Relaxed point defects in Tm4Co2Cd3 (P2/m)

Each is one defect in a periodic cell, named by the atoms that it adds and removes. Nearby atoms may have rearranged, and its site needn't be the most stable one. Unless it was free, the lattice is the bulk crystal's, which may come from another functional.

One Tm vacancy (Cd18Co12Tm23, net moment 9.5 μB), relaxed in r2SCAN:
53
Lattice="7.3368 -6.9948 0.0324 -2.5422 -6.9948 7.6016 -12.1314 0 -7.6665" pbc="T T T"
Co -7.577 -5.329 -6.795
Tm -9.689 -3.457 -6.247
Tm -6.056 -3.413 -5.615
Tm -6.177 -6.987 -5.146
Cd -11.298 -5.207 -3.85
Cd -0.85 -5.145 -3.908
Cd -8.274 -5.039 -3.887
Cd -8.15 -1.78 -3.91
Cd -3.885 -8.733 -3.788
Cd -3.855 -5.227 -3.801
Tm -5.949 -3.56 -2.17
Tm -6.003 -10.442 -2.11
Tm 1.474 -6.977 -2.133
Tm -9.772 -6.973 -1.606
Tm -2.189 -6.967 -1.612
Tm -2.46 -10.46 -1.468
Tm 4.958 -6.996 -1.376
Tm -2.427 -3.496 -1.397
Co -4.614 -8.155 -0.96
Co -4.633 -5.817 -0.941
Co -11.877 -5.277 -0.852
Co -4.477 -1.747 -0.769
Co 2.872 -5.185 -0.698
Cd -7.309 -8.473 -0.226
Cd -7.339 -5.409 -0.232
Cd 0.028 -8.71 -0.069
Cd 0.031 -5.274 0.015
Cd -7.321 -12.362 0.055
Cd 0 -1.646 0.118
Co -2.959 -8.662 0.551
Co -2.968 -5.337 0.577
Co -2.819 -12.246 0.671
Co -10.12 -8.628 0.666
Co 4.518 -8.675 0.862
Tm -4.903 -10.451 1.309
Tm -4.934 -3.548 1.297
Tm -12.232 -6.97 1.391
Tm 2.409 -6.996 1.506
Tm -4.996 -6.992 1.596
Tm -1.316 -10.485 1.999
Tm -1.436 -7.019 2.058
Tm -8.675 -6.94 2.104
Tm -1.368 -3.54 2.101
Cd -3.43 -8.804 3.735
Cd 3.819 -8.929 3.776
Cd 0.839 -8.786 3.815
Cd -3.431 -5.213 3.757
Cd 0.907 -12.122 3.881
Cd -6.421 -8.809 3.855
Tm -1.203 -6.989 5.44
Tm -1.237 -10.465 5.501
Tm 2.396 -10.485 6.231
Co 0.28 -8.738 6.847

One Co vacancy (Cd18Co11Tm24, net moment 6.8 μB), relaxed in r2SCAN:
53
Lattice="7.3368 -6.9948 0.0324 -2.5422 -6.9948 7.6016 -12.1314 0 -7.6665" pbc="T T T"
Co -7.621 -5.256 -6.867
Tm -9.726 -3.506 -6.209
Tm -6.151 -7.011 -5.47
Tm -6.148 -3.507 -5.46
Cd -3.897 -5.259 -3.881
Cd -0.899 -5.238 -3.851
Cd -3.899 -8.742 -3.775
Cd -11.237 -5.253 -3.814
Cd -8.212 -5.258 -3.84
Cd -8.213 -1.762 -3.849
Tm -5.994 -10.501 -2.171
Tm -5.914 -6.985 -2.083
Tm 1.368 -6.993 -2.144
Tm -5.883 -3.514 -2.077
Tm -2.403 -10.493 -1.463
Tm -9.751 -7.006 -1.475
Tm -2.429 -6.982 -1.445
Tm 4.943 -6.982 -1.415
Tm -2.416 -3.487 -1.441
Co -4.527 -8.783 -0.796
Co -11.853 -5.263 -0.83
Co -4.514 -1.703 -0.786
Co 2.823 -5.234 -0.739
Cd -7.431 -5.237 -0.058
Cd -0.026 -5.243 -0.051
Cd -7.31 -12.252 0.025
Cd -7.334 -8.754 -0.028
Cd -0.003 -8.731 -0.024
Cd -0.006 -1.749 -0.002
Co -10.149 -8.774 0.72
Co -2.844 -8.707 0.707
Co -2.868 -5.238 0.681
Co -2.852 -12.228 0.753
Co 4.497 -8.756 0.759
Tm -4.931 -10.483 1.41
Tm -12.25 -7.01 1.378
Tm -4.924 -6.975 1.373
Tm -4.919 -3.498 1.383
Tm 2.393 -6.992 1.458
Tm -1.366 -10.479 2.107
Tm -8.702 -6.979 2.079
Tm -1.391 -6.952 2.091
Tm -1.386 -3.537 2.093
Cd -3.444 -8.721 3.74
Cd -3.47 -5.24 3.724
Cd 0.896 -12.226 3.836
Cd -6.435 -8.737 3.816
Cd 0.898 -8.745 3.843
Cd 3.905 -8.748 3.798
Tm -1.182 -10.486 5.463
Tm -1.196 -6.99 5.46
Tm 2.388 -10.501 6.204
Co 0.27 -8.741 6.854

One Cd vacancy (Cd17Co12Tm24, net moment 8.2 μB), relaxed in r2SCAN:
53
Lattice="7.3368 -6.9948 0.0324 -2.5422 -6.9948 7.6016 -12.1314 0 -7.6665" pbc="T T T"
Tm -9.725 -3.494 -6.213
Tm -6.085 -6.921 -5.641
Tm -6.084 -3.556 -5.64
Cd -8.209 -5.243 -3.913
Cd -8.205 -1.804 -3.908
Cd -3.909 -8.803 -3.768
Cd -11.259 -5.249 -3.786
Cd -3.887 -5.231 -3.792
Cd -0.889 -5.236 -3.838
Tm -5.954 -7.008 -2.223
Tm -5.973 -3.502 -2.188
Tm 1.339 -6.988 -2.115
Tm -6.047 -10.566 -2.026
Tm -2.398 -10.49 -1.455
Tm -9.743 -6.998 -1.486
Tm -2.403 -6.992 -1.448
Tm 4.905 -6.993 -1.428
Tm -2.414 -3.5 -1.433
Co -4.523 -8.761 -0.788
Co -11.863 -8.73 -0.805
Co -4.506 -5.252 -0.801
Co -11.767 -5.248 -0.817
Co 2.802 -5.238 -0.773
Co -4.521 -1.746 -0.772
Cd -7.335 -8.644 -0.052
Cd -7.329 -5.29 -0.059
Cd 0 -8.744 0
Cd -0.007 -5.202 0.026
Cd -0.002 -1.848 0.019
Co -10.147 -8.757 0.708
Co -2.816 -8.746 0.739
Co -2.802 -12.249 0.773
Co 4.523 -8.726 0.788
Co -2.831 -5.24 0.769
Co 4.43 -5.245 0.784
Tm -4.905 -10.494 1.428
Tm -12.245 -7 1.408
Tm -4.923 -6.993 1.4
Tm -4.934 -3.5 1.415
Tm 2.398 -6.997 1.455
Tm -1.339 -10.499 2.115
Tm -8.691 -7.011 2.114
Tm -1.364 -6.991 2.155
Tm -1.383 -3.484 2.19
Cd 0.889 -12.251 3.838
Cd -6.443 -8.744 3.816
Cd -3.436 -8.743 3.753
Cd 3.909 -8.684 3.768
Cd -3.45 -5.261 3.759
Cd 0.869 -8.688 3.875
Tm -1.188 -10.476 5.456
Tm -1.253 -6.936 5.608
Tm 2.366 -10.487 6.161
